Relaxed structures: Fd-3m Si(111) on Cmcm Ta3N5(001)

6 cells of Si(111) on 4 of Ta3N5(001), with [10-1] along [100]; the film is strained by +2.6% and +0.9% in the plane and −0.7% along its normal. The learned potential PET-MAD placed the film on the substrate, for up to three pairs of terminations. DFT then relaxed up to 6 Å on each side of the interface, with the rest of the substrate held and the rest of the film rigid, and the same atoms of each slab alone.

The strained slab of Fd-3m Si(111) alone (H6Si96), relaxed in r2SCAN+rVV10:
102
Lattice="3.874 0 0 0 20.4808 0 0 0 38.4" pbc="T T F"
Si 0.966 0.802 7.284
Si 2.903 4.215 7.286
Si 0.966 7.63 7.284
Si 2.903 11.044 7.286
Si 0.967 14.457 7.285
Si 2.904 17.87 7.286
Si 0.966 3.066 7.855
Si 2.903 6.48 7.854
Si 0.966 9.894 7.854
Si 2.904 13.308 7.856
Si 0.967 16.721 7.855
Si 2.903 20.135 7.855
Si 0.972 3.038 10.237
Si 2.909 6.451 10.236
Si 0.972 9.864 10.237
Si 2.909 13.277 10.238
Si 0.973 16.691 10.237
Si 2.908 20.105 10.237
Si 2.909 1.887 10.986
Si 0.973 5.301 10.986
Si 2.909 8.713 10.987
Si 0.972 12.126 10.986
Si 2.91 15.54 10.986
Si 0.972 18.954 10.986
Si 2.912 1.891 13.353
Si 0.975 5.305 13.353
Si 2.912 8.718 13.353
Si 0.975 12.132 13.353
Si 2.912 15.545 13.353
Si 0.975 18.959 13.353
Si 0.976 0.745 14.113
Si 2.913 4.159 14.113
Si 0.976 7.572 14.113
Si 2.913 10.986 14.113
Si 0.976 14.399 14.113
Si 2.913 17.812 14.113
Si 0.975 0.753 16.468
Si 2.912 4.167 16.468
Si 0.975 7.58 16.468
Si 2.912 10.994 16.468
Si 0.975 14.407 16.468
Si 2.912 17.821 16.468
Si 0.976 3.021 17.228
Si 2.913 6.434 17.228
Si 0.976 9.848 17.228
Si 2.913 13.261 17.228
Si 0.976 16.675 17.228
Si 2.913 20.088 17.228
Si 0.975 3.029 19.582
Si 2.912 6.443 19.582
Si 0.975 9.856 19.582
Si 2.912 13.27 19.582
Si 0.975 16.683 19.582
Si 2.912 20.096 19.582
Si 2.913 1.883 20.343
Si 0.976 5.296 20.343
Si 2.913 8.71 20.343
Si 0.976 12.123 20.343
Si 2.913 15.537 20.343
Si 0.976 18.95 20.343
Si 2.912 1.891 22.697
Si 0.975 5.305 22.697
Si 2.912 8.718 22.697
Si 0.975 12.132 22.697
Si 2.912 15.545 22.697
Si 0.975 18.959 22.697
Si 0.976 0.745 23.457
Si 2.913 4.159 23.457
Si 0.976 7.572 23.457
Si 2.913 10.986 23.457
Si 0.976 14.399 23.457
Si 2.913 17.812 23.457
Si 0.973 0.734 25.808
Si 2.91 4.148 25.808
Si 0.973 7.561 25.808
Si 2.91 10.975 25.808
Si 0.973 14.388 25.808
Si 2.91 17.802 25.808
Si 0.973 2.999 26.565
Si 2.91 6.412 26.565
Si 0.973 9.826 26.565
Si 2.91 13.239 26.565
Si 0.973 16.653 26.565
Si 2.91 20.066 26.565
Si 0.968 2.99 28.918
Si 2.905 6.403 28.918
Si 0.968 9.817 28.918
Si 2.905 13.23 28.918
Si 0.968 16.644 28.918
Si 2.905 20.057 28.918
Si 2.906 1.841 29.647
Si 0.969 5.254 29.647
Si 2.906 8.668 29.647
Si 0.969 12.081 29.647
Si 2.906 15.495 29.647
Si 0.969 18.908 29.647
H 2.905 1.834 31.142
H 0.969 5.248 31.142
H 2.905 8.661 31.142
H 0.969 12.075 31.142
H 2.905 15.488 31.142
H 0.969 18.901 31.142
